Relaxed surfaces of Sc2YSb (P42/n)

Miller indices refer to the conventional cell with roughly a = 11.8 Å, c = 5.9 Å. A slab's termination, or an adsorbate's site, needn't be the most stable one. Unless it was free, the lattice is the bulk crystal's, which may come from another functional.

A (110) slab (16 Sb, 32 Sc and 16 Y atoms, net moment 28.9 μB), relaxed in r2SCAN+rVV10:
64
Lattice="6.0109 0 0 0 16.5895 0 0 0 30.1301" pbc="T T F"
Y 2.77 1.586 7.86
Y 3.241 9.881 7.86
Sb 5.746 2.164 7.969
Sb 0.264 10.459 7.969
Sc 1.3 4.537 8.187
Sc 4.711 12.832 8.187
Y 5.846 7.45 8.287
Y 0.165 15.745 8.287
Sb 2.838 6.945 8.675
Sb 3.173 15.24 8.675
Sc 4.322 4.392 9.439
Sc 1.689 12.687 9.439
Sc 4.384 0.883 10.55
Sc 1.627 9.178 10.55
Sc 1.232 2.565 10.737
Sc 4.779 10.86 10.737
Sc 1.305 5.763 11.144
Sc 4.706 14.058 11.144
Sc 4.448 7.424 11.19
Sc 1.563 15.718 11.19
Sc 4.246 3.945 12.546
Sc 1.765 12.24 12.546
Sb 2.744 1.353 12.96
Sb 3.267 9.647 12.96
Y 5.778 0.985 13.537
Y 0.232 9.279 13.537
Sb 5.771 6.21 13.692
Sb 0.24 14.505 13.692
Y 2.806 6.779 14.093
Y 3.205 15.074 14.093
Sc 1.408 3.826 14.211
Sc 4.603 12.121 14.211
Sc 4.603 4.468 15.919
Sc 1.408 12.763 15.919
Y 3.205 1.516 16.037
Y 2.806 9.81 16.037
Sb 0.24 2.085 16.438
Sb 5.771 10.379 16.438
Y 0.232 7.31 16.593
Y 5.778 15.605 16.593
Sb 3.267 6.942 17.17
Sb 2.744 15.237 17.17
Sc 1.765 4.35 17.584
Sc 4.246 12.645 17.584
Sc 1.563 0.871 18.94
Sc 4.448 9.166 18.94
Sc 4.706 2.531 18.986
Sc 1.305 10.826 18.986
Sc 4.779 5.73 19.393
Sc 1.232 14.024 19.393
Sc 1.627 7.412 19.581
Sc 4.384 15.706 19.581
Sc 1.689 3.902 20.691
Sc 4.322 12.197 20.691
Sb 3.173 1.35 21.455
Sb 2.838 9.644 21.455
Y 0.165 0.844 21.843
Y 5.846 9.139 21.843
Sc 4.711 3.758 21.943
Sc 1.3 12.052 21.943
Sb 0.264 6.131 22.161
Sb 5.746 14.425 22.161
Y 3.241 6.709 22.27
Y 2.77 15.004 22.27

A (121) slab (24 Sb, 48 Sc and 24 Y atoms, net moment 32.1 μB), relaxed in r2SCAN+rVV10:
96
Lattice="13.1809 0 0 5.4823 15.8768 0 0 0 27.8583" pbc="T T F"
Sb 12.351 9.735 7.624
Y 14.321 7.487 8.122
Sc 7.728 10.734 8.287
Sc 9.987 8.542 8.824
Y 4.434 9.457 8.77
Sb 10.532 14.855 8.898
Sc 1.529 4.162 9.145
Sb 8.772 5.91 9.193
Y 14.615 11.193 9.23
Sc 11.122 11.866 9.204
Sb 4.387 3.364 9.254
Y 4.616 12.963 9.325
Sc 11.83 5.662 9.511
Sc 3.765 6.177 9.726
Sc 8.182 13.389 9.707
Sc 13.218 14.232 9.849
Sc 3.189 0.878 10.348
Y 6.547 1.325 10.307
Sc 7.015 8.133 10.31
Sc 10.633 0.128 10.423
Y 9.593 3.223 10.465
Sc 12.446 8.988 10.596
Sb 15.416 8.54 10.743
Sb 6.014 15.386 10.652
Sb 6.432 11.007 10.794
Y 6.48 4.844 11.045
Sc 13.05 2.459 11.163
Sc 9.308 10.58 11.342
Sb 15.437 13.318 11.461
Sc 14.138 6.047 11.704
Y 9.917 7.234 11.811
Sc 10.571 14.243 11.933
Sc 3.161 3.752 12.038
Y 3.734 10.766 12.17
Sc 12.816 11.999 12.317
Sb 11.512 4.656 12.362
Sc 4.262 7.365 12.696
Y 7.249 13.211 12.763
Sc 13.917 15.575 12.798
Sb 7.718 2.67 12.91
Sb 7.138 6.931 13.199
Sb 11.444 9.537 13.266
Y 17.384 14.878 13.29
Y 1.802 0.829 13.355
Sc 5.214 1.238 13.425
Sc 14.44 9.003 13.428
Sc 10.658 2.014 13.523
Sc 6.687 9.809 13.52
Sc 13.487 3.739 14.336
Sc 9.76 11.82 14.338
Sc 5.75 4.514 14.433
Sc 15.187 12.626 14.431
Y 9.163 4.923 14.503
Y 12.244 6.751 14.568
Sb 5.003 12.092 14.592
Sb 9.309 14.698 14.66
Sb 3.246 3.083 14.948
Sc 2.53 6.054 15.061
Y 9.198 8.419 15.095
Sc 12.185 14.264 15.162
Sb 12.633 1.096 15.496
Sc 3.631 9.63 15.541
Y 12.712 10.863 15.689
Sc 7.803 2.001 15.821
Sc 5.876 7.386 15.925
Y 6.53 14.395 16.048
Sc 15.489 15.583 16.154
Sb 14.19 8.311 16.398
Sc 7.139 11.049 16.516
Sc 11.095 3.294 16.695
Y 4.485 0.909 16.813
Sb 10.015 10.622 17.064
Sb 14.211 13.089 17.115
Sb 10.432 6.243 17.206
Sc 17.181 12.641 17.262
Y 1.371 2.529 17.393
Sc 13.513 5.624 17.435
Sc 7.776 4.874 17.511
Sc 9.432 13.496 17.548
Y 4.418 4.427 17.552
Sc 3.229 7.397 18.009
Sc 12.682 15.452 18.132
Sc 8.265 8.24 18.152
Sc 12.316 0.09 18.347
Y 11.831 8.666 18.533
Sb 6.577 2.389 18.604
Y 15.013 10.436 18.629
Sc 9.436 1.59 18.713
Sc 5.325 9.763 18.654
Sb 7.674 15.719 18.665
Sb 5.914 6.774 18.96
Sc 6.46 13.087 19.034
Y 12.013 12.172 19.088
Sc 8.719 10.895 19.571
Y 15.307 14.142 19.737
Sb 17.276 11.894 20.234

A (111) slab (24 Sb, 48 Sc and 24 Y atoms, net moment 30.9 μB), relaxed in r2SCAN+rVV10:
96
Lattice="13.1809 0 0 2.7411 12.8927 0 0 0 29.7446" pbc="T T F"
Sb 10.094 5.608 8.14
Y 13.392 1.284 8.279
Sc 12.954 4.715 8.274
Sc 3.87 9.012 8.422
Y 7.93 7.868 8.521
Sb 14.086 9.596 8.496
Sb 4.827 11.793 8.526
Sc 11.43 8.232 8.586
Sb 5.746 3.003 8.837
Sc 2.711 3.391 9.048
Y 4.954 6.002 9.241
Sc 4.492 0.389 9.268
Sc 10.675 2.928 9.331
Sc 9.465 10.909 9.351
Y 12.777 12.244 9.43
Sc 1.489 6.923 9.699
Y 8.029 4.606 10.273
Sc 7.49 1.224 10.596
Sc 6.178 10.092 10.55
Y 2.734 10.926 10.746
Sc 11.385 5.903 10.901
Sb 12.193 0.967 11.042
Sc 2.038 0.599 11.137
Sc 13.554 3.607 11.228
Sb 6.84 7.245 11.406
Sc 9.378 8.705 11.432
Y 12.788 9.132 11.382
Sb 3.025 5.164 11.475
Y 4.617 2.516 11.733
Sc 3.938 8.079 11.779
Sb 10.833 11.492 11.842
Sc 7.925 12.032 12.321
Sc 10.216 2.666 12.548
Sb 7.366 3.259 12.979
Sc 14.255 6.636 13.086
Y 13.524 12.139 13.16
Sc 8.779 5.935 13.375
Sb 11.312 7.421 13.446
Sb 15.136 9.518 13.419
Y 5.36 5.572 13.511
Sc 13.271 1.244 13.769
Sc 4.54 11.034 13.766
Sb 3.135 0.784 13.856
Sc 6.796 8.79 13.992
Sc 7.864 0.602 14.122
Y 2.237 3.763 14.148
Sc 11.945 4.615 14.385
Y 10.01 10.084 14.447
Y 5.387 2.384 15.298
Sc 3.452 7.853 15.36
Y 13.16 8.705 15.597
Sc 7.533 11.865 15.623
Sc 8.601 3.678 15.752
Sb 12.262 11.684 15.888
Sc 10.857 1.434 15.979
Sc 15.308 11.224 15.976
Y 10.037 6.896 16.234
Sb 13.442 2.95 16.325
Sb 4.085 5.047 16.299
Sc 6.618 6.533 16.37
Y 1.874 0.329 16.584
Sc 14.323 5.832 16.658
Sb 8.031 9.209 16.765
Sc 5.181 9.802 17.197
Sc 7.472 0.436 17.423
Sb 4.564 0.976 17.902
Sc 11.46 4.389 17.966
Y 10.78 9.952 18.011
Sc 6.02 3.763 18.313
Sb 8.557 5.223 18.339
Sb 12.372 7.304 18.269
Y 2.609 3.336 18.362
Sc 15.024 8.861 18.517
Sc 13.359 11.869 18.607
Sb 3.204 11.5 18.703
Sc 4.012 6.565 18.844
Y 12.664 1.542 18.999
Sc 7.907 11.244 19.149
Sc 9.219 2.376 19.194
Y 7.368 7.862 19.471
Sc 13.908 5.545 20.046
Y 2.621 0.224 20.315
Sc 5.933 1.559 20.393
Sc 4.722 9.54 20.414
Y 10.443 6.466 20.504
Sc 10.906 12.079 20.477
Sc 12.686 9.077 20.696
Sb 9.652 9.465 20.908
Sb 10.57 0.675 21.219
Sb 1.311 2.872 21.249
Sc 3.967 4.236 21.159
Y 7.468 4.599 21.224
Sc 11.527 3.455 21.323
Sc 2.443 7.753 21.471
Y 15.187 11.184 21.465
Sb 5.303 6.86 21.605

A (101) slab (16 Sb, 32 Sc and 16 Y atoms, net moment 29.8 μB), relaxed in r2SCAN+rVV10:
64
Lattice="11.7305 0 0 0 13.1809 0 0 0 25.5668" pbc="T T F"
Sb 3.368 2.505 7.762
Y 9.122 8.396 7.863
Sc 9.5 11.995 8.105
Y 1.048 0.462 8.416
Sc 3.96 5.338 8.524
Sb 6.279 7.313 8.582
Y 4.773 13.023 8.703
Sc 0.711 3.854 8.781
Sc 6.64 10.375 8.806
Sb 11.255 6.517 8.982
Sc 6.169 2.796 9.196
Sc 0.306 9.481 9.173
Y 8.434 5.118 9.333
Sc 9.618 1.918 9.561
Sb 2.503 11.272 9.825
Sc 3.982 8.593 10.103
Sb 9.27 10.144 10.264
Sc 7.837 12.792 10.711
Y 3.241 3.203 10.836
Sc 1.895 6.338 10.899
Sc 11.286 12.149 10.935
Sb 0.43 1.845 11.037
Sc 5.461 5.598 11.146
Sb 5.33 0.955 11.452
Sc 10.883 4.456 11.487
Y 7.004 8.491 11.486
Sc 5.019 11.101 11.68
Y 10.624 7.843 11.758
Sc 7.554 2.93 12.135
Y 2.518 0.008 12.324
Sb 8.306 5.802 12.303
Sc 1.701 9.787 12.419
Sc 10.03 1.178 13.147
Y 9.213 10.957 13.243
Sb 3.425 5.163 13.264
Sc 4.177 8.035 13.432
Y 1.106 3.121 13.808
Sc 6.712 13.045 13.887
Y 4.726 2.474 14.08
Sc 0.848 6.508 14.08
Sb 6.4 10.01 14.115
Sc 6.269 5.366 14.421
Sb 11.301 9.119 14.529
Sc 0.445 11.997 14.632
Sc 9.836 4.626 14.668
Y 8.489 7.762 14.731
Sc 3.893 11.353 14.855
Sb 2.461 0.821 15.302
Sc 7.749 2.372 15.464
Sb 9.228 12.874 15.741
Sc 2.112 9.046 16.005
Y 3.297 5.847 16.234
Sc 11.424 1.484 16.394
Sc 5.561 8.168 16.371
Sb 0.475 4.448 16.585
Sc 5.091 0.589 16.761
Sc 11.019 7.111 16.786
Y 6.957 11.123 16.864
Sb 5.451 3.651 16.985
Sc 7.77 5.627 17.043
Y 10.683 10.502 17.151
Sc 2.23 12.15 17.462
Y 2.608 2.569 17.703
Sb 8.363 8.459 17.804

A (201) slab (24 Sb, 48 Sc and 24 Y atoms, net moment 28.7 μB), relaxed in r2SCAN+rVV10 with the first 32 atoms held:
96
Lattice="11.7305 0 0 0 16.7967 0 0 0 27.6162" pbc="T T F"
Sc 5.013 1.071 11.848
Y 2.548 3.325 11.87
Sc 10.068 4.617 12.024
Y 1.167 6.671 12.13
Sc 6.257 9.021 12.054
Y 7.032 15.377 12.43
Sc 9.771 8.335 12.517
Sc 1.959 13.175 12.594
Y 4.698 6.134 12.681
Y 10.564 14.839 12.98
Sc 1.663 0.096 13.087
Sc 5.473 12.489 13.056
Y 9.183 1.389 13.241
Sc 6.717 3.643 13.263
Y 3.317 10.094 13.54
Sc 10.878 11.494 13.824
Sb 0.484 8.893 14.103
Sb 8.274 13.064 14.132
Sc 0.392 2.9 14.276
Sc 7.824 6.561 14.335
Sb 6.35 0.855 14.455
Sb 2.409 5.027 14.484
Sc 4.203 15.533 14.48
Sb 9.322 3.989 14.825
Sc 7.528 10.279 14.828
Sb 5.381 8.161 14.853
Sc 3.906 2.455 14.973
Sc 11.339 6.116 15.032
Sb 11.246 0.123 15.205
Sb 3.457 12.748 15.177
Sc 0.852 14.319 15.485
Y 8.413 15.719 15.768
Y 2.303 15.848 7.7
Y 1.171 2.396 7.931
Sc 4.586 13.366 7.965
Sc 10.094 0.599 8.068
Sc 6.612 4.753 8.163
Y 7.009 11.045 8.285
Y 4.596 1.947 8.419
Sc 2.418 9.557 8.488
Sc 9.764 3.906 8.733
Y 10.638 10.589 8.69
Y 9.254 13.891 8.884
Sc 5.625 8.093 8.975
Sc 6.533 16.104 9.103
Y 3.411 5.706 9.161
Sc 1.752 12.701 9.18
Sc 10.813 7.219 9.633
Sb 0.573 4.693 9.844
Sb 8.36 8.762 9.831
Sb 6.41 13.357 10.235
Sc 0.404 15.459 10.218
Sb 2.431 0.763 10.28
Sc 7.805 2.239 10.265
Sc 4.246 11.242 10.438
Sb 9.267 16.435 10.641
Sb 5.366 3.861 10.684
Sc 3.887 14.945 10.735
Sc 11.296 1.841 10.762
Sc 7.57 6.053 10.849
Sb 3.46 8.378 10.956
Sb 11.183 12.614 10.999
Sc 0.852 10.006 11.215
Y 8.412 11.403 11.552
Sc 4.99 5.372 16.141
Y 2.496 7.607 16.085
Sc 10.031 8.915 16.161
Sc 6.28 13.239 16.242
Y 1.188 10.963 16.356
Y 7.101 2.85 16.634
Sc 9.837 12.716 16.627
Sc 2.012 0.637 16.675
Y 4.599 10.321 17.109
Y 10.564 2.334 17.186
Sc 1.615 4.409 17.235
Sc 5.468 0.013 17.267
Sc 6.843 7.867 17.36
Y 9.121 5.627 17.486
Y 3.288 14.253 17.993
Sc 11.129 15.924 18.026
Sc 7.789 10.832 18.143
Sc 4.212 2.954 18.29
Sc 0.136 7.161 18.41
Sb 0.41 13.244 18.39
Sb 8.329 0.442 18.49
Sc 7.881 14.29 18.645
Sb 2.185 9.179 18.832
Sb 6.296 5.089 18.859
Sc 3.581 6.438 18.869
Sc 11.151 10.535 18.963
Sb 9.238 8.39 19.067
Sb 5.6 12.54 19.071
Sb 3.423 0.248 19.346
Sc 1.251 2.084 19.444
Sb 11.223 4.414 19.499
Y 8.439 3.137 19.846

A (210) slab (16 Sb, 32 Sc and 16 Y atoms, net moment 25.3 μB), relaxed in r2SCAN+rVV10:
64
Lattice="6.0109 0 0 0 26.2303 0 0 0 25.0441" pbc="T T F"
Sb 0.025 2.33 7.719
Sb 2.872 6.113 8.103
Sc 4.402 26.167 8.085
Sc 1.503 10.842 8.174
Y 2.987 2.995 8.307
Y 5.881 5.38 8.516
Sc 4.519 12.322 8.599
Sc 1.813 14.201 8.591
Y 0.026 20.751 8.558
Sc 4.223 8.695 8.763
Sb 3.076 20.254 8.802
Sc 1.746 17.647 8.924
Y 2.769 23.317 9.034
Sb 5.775 23.779 9.102
Sc 4.967 15.649 9.399
Sc 1.408 0.052 9.465
Sc 1.477 7.874 10.17
Sb 5.862 10.295 10.55
Y 5.743 2.548 10.837
Sc 4.674 18.462 10.82
Sb 3.374 13.782 11.026
Y 3.211 5.111 11.12
Y 2.893 10.701 11.094
Sc 4.23 25.601 11.151
Sb 2.712 2.034 11.306
Sc 1.484 19.989 11.344
Sc 4.394 21.739 11.284
Y 0.343 13.226 11.374
Sb 0.233 5.519 11.614
Sc 1.793 16.313 11.557
Sc 1.147 23.428 11.96
Sc 4.664 7.932 12.072
Sc 4.664 15.675 12.972
Sc 1.147 0.179 13.084
Sb 0.233 18.088 13.431
Sc 1.793 7.294 13.487
Sc 1.484 3.618 13.7
Y 0.343 10.382 13.67
Sb 2.712 21.573 13.738
Sc 4.394 1.868 13.76
Y 3.211 18.496 13.924
Sc 4.23 24.236 13.893
Sb 3.374 9.825 14.019
Y 2.893 12.907 13.95
Sc 4.674 5.145 14.224
Y 5.743 21.059 14.208
Sb 5.862 13.312 14.494
Sc 1.477 15.733 14.874
Sc 4.967 7.958 15.645
Sc 1.408 23.555 15.579
Sb 5.775 26.059 15.942
Y 2.769 0.291 16.01
Sc 1.746 5.96 16.121
Sb 3.076 3.353 16.242
Sc 4.223 14.912 16.281
Sc 4.519 11.285 16.445
Y 0.026 2.856 16.486
Sc 1.813 9.406 16.453
Y 5.881 18.227 16.529
Y 2.987 20.612 16.738
Sc 1.503 12.766 16.87
Sb 2.872 17.494 16.941
Sc 4.402 23.671 16.959
Sb 0.025 21.277 17.325

A (100) slab (8 Sb, 16 Sc and 8 Y atoms, net moment 12.8 μB), relaxed in r2SCAN+rVV10:
32
Lattice="6.0109 0 0 0 11.7305 0 0 0 26.2609" pbc="T T F"
Sb 2.858 6.309 7.66
Y 5.899 6.908 7.675
Sc 4.037 1.765 8.554
Sc 1.386 3.925 8.792
Y 3.216 9.243 8.832
Sc 1.372 0.363 9.451
Sb 0.218 9.357 9.467
Sc 4.445 5.023 9.818
Sc 1.638 6.819 10.543
Sb 5.761 2.43 10.774
Sc 4.515 11.329 10.994
Y 2.791 2.56 11.453
Sc 4.753 7.933 11.776
Sc 1.708 10.007 12.073
Sb 3.252 5.485 12.599
Y 0.218 4.799 12.737
Y 0.218 1.066 13.524
Sb 3.252 0.38 13.662
Sc 1.708 7.589 14.188
Sc 4.753 9.663 14.485
Y 2.791 3.305 14.808
Sc 4.515 6.267 15.267
Sb 5.761 3.435 15.487
Sc 1.638 10.777 15.718
Sc 4.445 0.842 16.443
Sc 1.372 5.502 16.81
Sb 0.218 8.239 16.794
Y 3.216 8.353 17.429
Sc 1.386 1.941 17.469
Sc 4.037 4.1 17.707
Y 5.899 10.688 18.586
Sb 2.858 11.286 18.6

A (211) slab (24 Sb, 48 Sc and 24 Y atoms, net moment 43.5 μB), relaxed in r2SCAN+rVV10:
96
Lattice="13.1809 0 0 -5.4823 15.8768 0 0 0 27.143" pbc="T T F"
Sb 0.804 4.383 7.6
Y 4.014 12.504 7.624
Sb 2.101 10.027 7.902
Y 11.358 2.758 7.968
Sc 3.598 3.948 8.441
Sc 4.974 9.529 8.57
Sc 7.276 12.363 8.553
Sc 1.873 7.082 8.745
Sc 0.85 1.486 8.761
Sb 5.677 1.797 8.864
Sb 6.813 7.271 9.148
Sc 5.746 15.328 9.057
Y -1.269 6.076 9.318
Sc -0.361 9.251 9.431
Sc 8.659 1.446 9.457
Y 0.716 12.382 9.476
Y 9.156 9.304 9.573
Sb 3.017 14.383 9.848
Y -1.985 15.626 9.799
Sc 6.734 4.345 9.888
Sb 9.683 4.101 10.134
Sc -2.635 12.259 10.068
Sc 1.197 4.27 10.583
Sc 4.303 6.381 10.624
Sc 5.038 12.345 10.659
Sc 2.64 9.719 10.896
Sc 7.965 14.599 11.024
Sc 11.747 2.049 11.253
Sb 7.954 11.638 11.304
Y 4.194 2.952 11.44
Y 6.564 0.235 11.563
Sb 1.482 1.398 11.585
Sb -1.993 7.972 11.603
Y 6.09 9.193 11.57
Y 8.472 6.475 11.721
Sb -0.717 13.608 11.89
Sc 0.889 7.293 11.993
Sc -0.745 10.66 12.336
Sc 4.49 15.504 12.284
Sc 2.193 12.992 12.488
Sc 11.365 5.042 12.604
Sc 8.41 3.012 12.662
Sb 2.91 5.242 12.991
Sb 4.094 10.861 13.195
Sc -3.243 12.919 13.249
Y 9.239 9.674 13.291
Sc 5.994 5.087 13.419
Y 3.491 0.064 13.482
Sc 3.921 7.875 13.724
Y 6.424 12.898 13.661
Sc 13.158 0.043 13.894
Sb 5.821 2.101 13.948
Y 0.676 3.289 13.852
Sb 7.005 7.72 14.152
Sc -1.45 7.92 14.539
Sc 1.505 9.95 14.481
Sc 2.24 15.846 14.655
Sc 10.66 2.302 14.807
Sc -0.057 13.335 14.859
Sc 9.026 5.669 15.15
Sb 5.149 15.231 15.253
Y 1.443 6.487 15.422
Sb -1.273 4.99 15.54
Y 3.825 3.769 15.573
Sb 8.434 11.564 15.558
Y 3.351 12.727 15.58
Y 5.721 10.01 15.703
Sb 1.961 1.324 15.839
Sc -1.832 10.913 15.89
Sc -3.532 14.24 16.119
Sc 7.276 3.244 16.247
Sc 4.877 0.617 16.484
Sc 5.612 6.581 16.519
Sc 8.718 8.692 16.56
Sb 0.232 8.861 17.009
Sc 12.55 0.703 17.075
Sc 3.181 8.617 17.255
Y 6.418 13.213 17.344
Sb 1.416 14.456 17.295
Y 0.759 3.658 17.57
Y 9.199 0.58 17.667
Sc 10.276 3.711 17.712
Sc 1.256 11.516 17.686
Y -1.997 6.886 17.825
Sb 3.102 5.691 17.995
Sc -1.313 13.511 18.086
Sb 4.238 11.165 18.279
Sc 8.042 5.88 18.398
Sc 9.065 11.476 18.382
Sc 2.639 0.599 18.59
Sc 4.941 3.433 18.573
Sc 6.317 9.014 18.702
Sb 7.814 2.935 19.241
Y -1.443 10.204 19.175
Y 5.902 0.458 19.52
Sb 9.111 8.579 19.543

A (201) slab (24 Sb, 48 Sc and 24 Y atoms, net moment 31.2 μB), relaxed in r2SCAN+rVV10 with the first 34 atoms held:
96
Lattice="11.7305 0 0 0 16.7967 0 0 0 27.6103" pbc="T T F"
Sc 0.852 14.319 11.564
Y 8.413 15.719 11.848
Sc 5.013 5.373 12.125
Y 2.548 7.627 12.147
Sc 10.068 8.92 12.301
Sc 6.257 13.324 12.332
Y 1.167 10.974 12.408
Y 7.032 2.882 12.707
Sc 9.771 12.637 12.794
Sc 1.959 0.681 12.871
Y 4.698 10.436 12.958
Y 10.564 2.345 13.258
Sc 5.473 16.791 13.334
Sc 1.663 4.399 13.364
Y 9.183 5.691 13.518
Sc 6.717 7.945 13.54
Y 3.317 14.396 13.818
Sc 10.878 15.796 14.101
Sb 8.274 0.57 14.409
Sb 0.484 13.195 14.381
Sc 0.392 7.203 14.554
Sc 7.824 10.863 14.612
Sb 6.35 5.157 14.733
Sc 4.203 3.039 14.758
Sb 2.409 9.329 14.761
Sb 9.322 8.291 15.102
Sb 5.381 12.463 15.131
Sc 7.528 14.581 15.106
Sc 3.906 6.757 15.251
Sc 11.339 10.418 15.31
Sb 3.457 0.254 15.454
Sb 11.246 4.425 15.483
Sc 0.852 1.824 15.762
Y 8.413 3.224 16.046
Y 8.543 11.713 7.657
Y 2.25 3.358 7.975
Sc 4.565 0.825 8.234
Y 1.153 6.714 8.181
Sc 10.045 4.962 8.334
Sc 6.516 9.116 8.36
Y 7.058 15.248 8.501
Y 4.573 6.216 8.712
Sc 2.393 13.823 8.798
Sc 9.693 8.459 8.886
Y 10.577 14.812 8.899
Y 9.269 1.397 9.153
Sc 5.647 12.326 9.214
Sc 6.553 3.619 9.385
Y 3.341 10.014 9.445
Sc 1.738 0.186 9.466
Sc 10.972 11.61 9.862
Sb 0.542 8.973 10.143
Sb 8.362 13.092 10.289
Sb 6.428 0.842 10.476
Sc 0.402 2.969 10.515
Sc 7.841 6.608 10.522
Sb 2.41 5.071 10.554
Sc 4.265 15.541 10.708
Sb 9.262 3.958 10.907
Sb 5.351 8.17 10.936
Sc 3.883 2.431 10.97
Sc 11.275 6.169 11.023
Sc 7.586 10.31 11.014
Sb 3.477 12.676 11.238
Sb 11.174 0.109 11.267
Y 2.492 11.919 16.345
Sc 4.937 9.643 16.381
Sc 10.022 13.21 16.425
Sc 6.272 0.775 16.515
Y 1.184 15.262 16.63
Sc 9.844 0.236 16.891
Sc 2.031 4.9 16.942
Y 7.12 7.135 16.971
Y 4.627 14.64 17.367
Sc 5.519 4.283 17.533
Sc 1.702 8.671 17.452
Y 10.592 6.622 17.554
Sc 6.864 12.149 17.646
Y 9.141 9.874 17.954
Y 3.306 1.737 18.281
Sc 11.111 3.426 18.303
Sc 7.824 15.128 18.381
Sc 4.269 7.237 18.568
Sb 0.405 0.752 18.665
Sb 8.357 4.79 18.749
Sc 0.142 11.506 18.656
Sc 7.784 1.932 18.948
Sb 6.247 9.459 19.012
Sc 3.547 10.666 19.131
Sb 2.232 13.473 19.089
Sb 5.633 0.025 19.342
Sb 9.248 12.709 19.333
Sc 11.211 14.814 19.256
Sb 3.474 4.516 19.596
Sc 1.354 6.393 19.723
Sb 11.514 8.791 19.681

A (301) slab (32 Sb, 64 Sc and 32 Y atoms, net moment 43.6 μB), relaxed in r2SCAN+rVV10:
128
Lattice="11.7305 0 0 0 21.5123 0 0 0 28.8965" pbc="T T F"
Sb 11.457 19.188 7.589
Y 8.576 18.291 8.314
Sb 3.34 15.146 8.399
Y 6.971 0.571 8.505
Sc 0.733 16.668 8.461
Sc 6.623 6.057 8.551
Y 9.195 3.509 8.678
Sb 5.523 10.616 8.9
Y 10.528 0.22 8.988
Sb 2.538 7.319 9.129
Sc 7.998 9.073 9.088
Sc 7.615 12.766 9.096
Sc 1.653 2.185 9.234
Sc 1.941 20.15 9.24
Sc 6.252 15.869 9.411
Sb 9.457 6.438 9.547
Sc 0.62 5.191 9.663
Sc 11.556 8.522 9.731
Sb 6.244 3.312 9.811
Y 1.053 13.534 9.8
Sc 5.59 19.398 9.797
Y 2.654 10.26 10.146
Sc 9.615 15.481 10.097
Sc 10.1 11.31 10.364
Y 4.635 13.21 10.447
Sc 3.893 5.02 10.521
Sc 5.054 8.097 10.58
Sc 10.883 18.66 10.595
Sb 8.345 20.255 10.617
Sc 4.222 1.191 10.707
Y 3.275 17.184 10.65
Sb 11.133 2.66 10.962
Sb 0.44 16.113 11.419
Y 8.283 1.676 11.618
Sc 6.769 10.833 11.599
Sc 0.805 0.187 11.715
Y 7.086 5.705 11.677
Sc 7.539 17.658 11.83
Sb 3.452 20.084 11.783
Y 9.225 8.544 12.044
Sc 1.715 7.215 12.111
Sc 7.849 13.918 12.14
Sb 5.362 15.546 12.3
Sc 1.956 3.477 12.36
Y 10.541 5.263 12.405
Sb 2.391 12.401 12.444
Sc 0.442 10.206 12.654
Sc 6.311 20.817 12.673
Sc 11.311 13.569 12.804
Sc 5.397 3.116 12.886
Sb 9.34 11.43 13.148
Y 1.101 18.607 13.192
Sb 6.327 8.304 13.275
Sc 9.713 20.364 13.29
Sc 3.893 9.994 13.513
Sc 10.001 16.529 13.519
Y 2.511 15.246 13.58
Sc 4.228 6.21 13.788
Sb 8.23 3.754 13.86
Y 4.717 18.153 13.855
Y 3.347 0.7 13.954
Sc 10.758 2.102 13.955
Sc 4.979 13.06 14.007
Sb 11.284 7.701 14.204
Sb 0.447 21.172 14.692
Sc 0.972 5.259 14.941
Y 8.384 6.661 14.943
Sc 6.752 15.814 14.89
Sb 3.5 3.607 15.036
Y 7.013 10.72 15.042
Sc 7.503 1.152 15.108
Y 9.219 13.628 15.317
Sc 1.73 12.344 15.377
Sc 7.838 18.879 15.384
Sc 2.017 8.51 15.607
Sb 5.403 20.569 15.621
Y 10.63 10.267 15.704
Sb 2.391 17.444 15.749
Sc 6.334 4.246 16.01
Sc 0.42 15.305 16.092
Sc 5.419 8.056 16.223
Sc 11.289 18.667 16.242
Y 1.19 2.098 16.492
Sc 9.775 3.884 16.536
Sb 9.34 16.473 16.453
Sb 6.368 13.328 16.597
Sc 10.015 0.146 16.785
Sc 3.881 14.956 16.756
Y 2.506 20.329 16.853
Sb 8.279 8.79 17.114
Sc 4.191 11.216 17.067
Y 4.645 1.656 17.219
Sc 10.926 7.174 17.182
Y 3.448 5.685 17.279
Sc 4.961 18.041 17.297
Sb 11.29 12.76 17.478
Sb 0.597 4.701 17.934
Sc 7.509 6.17 18.189
Y 8.456 11.689 18.246
Sb 3.386 8.619 18.28
Sc 0.847 10.213 18.301
Sc 6.676 20.777 18.316
Sc 7.837 2.341 18.376
Y 7.096 15.663 18.45
Sc 1.63 17.563 18.532
Sc 2.116 13.393 18.799
Y 9.077 18.613 18.75
Sb 5.486 4.049 19.086
Sc 6.141 9.475 19.099
Y 10.678 15.339 19.097
Sc 11.111 2.17 19.233
Sc 0.175 20.351 19.165
Sb 2.273 0.923 19.35
Sc 5.479 13.004 19.485
Sc 10.077 5.176 19.663
Sc 9.79 8.724 19.656
Sb 9.193 0.042 19.768
Sc 4.115 16.107 19.8
Sc 3.732 19.8 19.809
Y 1.203 7.141 19.908
Sb 6.207 18.257 19.996
Y 2.536 3.852 20.219
Sc 5.107 1.304 20.346
Y 4.76 6.79 20.392
Sc 10.997 12.206 20.435
Sb 8.391 13.727 20.498
Y 3.154 10.582 20.582
Sb 0.274 9.685 21.307
